Relaxed crystal structures

ZrRuGe (Ima2), relaxed in r2SCAN:
{"group": "Ima2", "cell": {"a": 7.506, "b": 11.668, "c": 6.779}, "sites": [["Zr", "4b", 0.25, 0.0017, 0], ["Zr", "4b", 0.25, 0.2216, 0.3542], ["Zr", "4b", 0.25, 0.6962, 0.8832], ["Ru", "4a", 0, 0, 0.3378], ["Ru", "8c", 0.0299, 0.623, 0.2052], ["Ge", "4b", 0.25, 0.0273, 0.5892], ["Ge", "8c", 0.0056, 0.6674, 0.5803]]}

ScPtGe (F-43m), relaxed in r2SCAN:
{"group": "F-43m", "cell": {"a": 6.148}, "sites": [["Sc", "4b", 0.5, 0.5, 0.5], ["Pt", "4c", 0.25, 0.25, 0.25], ["Ge", "4a", 0, 0, 0]]}

ThRhGe (Cmcm), relaxed in r2SCAN:
{"group": "Cmcm", "cell": {"a": 4.554, "b": 7.093, "c": 7.933}, "sites": [["Th", "4a", 0, 0, 0], ["Rh", "4c", 0, 0.2947, 0.25], ["Ge", "4c", 0, 0.6495, 0.25]]}

AcPtGe (I41md), relaxed in r2SCAN:
{"group": "I4_1md", "cell": {"a": 4.414, "c": 15.18}, "sites": [["Ac", "4a", 0, 0, 0], ["Pt", "4a", 0, 0, 0.5861], ["Ge", "4a", 0, 0, 0.4188]]}
